Relaxed structures: bilayer TaRuS4

The layers stand free in vacuum.

The bilayer (4 Ru, 16 S and 4 Ta atoms), relaxed in r2SCAN+rVV10:
24
Lattice="3.3906 0 0 0 11.3611 0 0 0 25.92" pbc="T T F"
S 1.695 2.293 8.424
S 1.695 7.79 8.46
S 0 10.696 8.684
S 0 5.014 8.856
Ta 1.695 0.551 10.018
Ru 0 2.893 9.984
Ta 0 8.443 10.064
Ru 1.695 6.11 10.16
S 1.695 3.993 11.246
S 1.695 9.666 11.391
S 0 1.168 11.631
S 0 6.745 11.699
S 0 3.539 14.222
S 0 9.098 14.265
S 1.695 0.638 14.544
S 1.695 6.376 14.645
Ta 1.695 2.911 15.838
Ru 1.695 8.477 15.79
Ru 0 5.252 15.886
Ta 0 10.808 15.89
S 0 7.346 17.069
S 0 1.724 17.208
S 1.695 4.646 17.439
S 1.695 10.155 17.496

One layer alone (2 Ru, 8 S and 2 Ta atoms), relaxed in r2SCAN+rVV10:
12
Lattice="3.3906 0 0 0 11.3611 0 0 0 25.92" pbc="T T F"
S 0 9.077 14.245
S 0 3.541 14.251
S 1.695 0.647 14.501
S 1.695 6.364 14.647
Ru 1.695 8.475 15.794
Ta 0 10.811 15.849
Ta 1.695 2.911 15.866
Ru 0 5.247 15.922
S 0 7.358 17.069
S 0 1.714 17.213
S 1.695 4.645 17.471
S 1.695 10.182 17.464
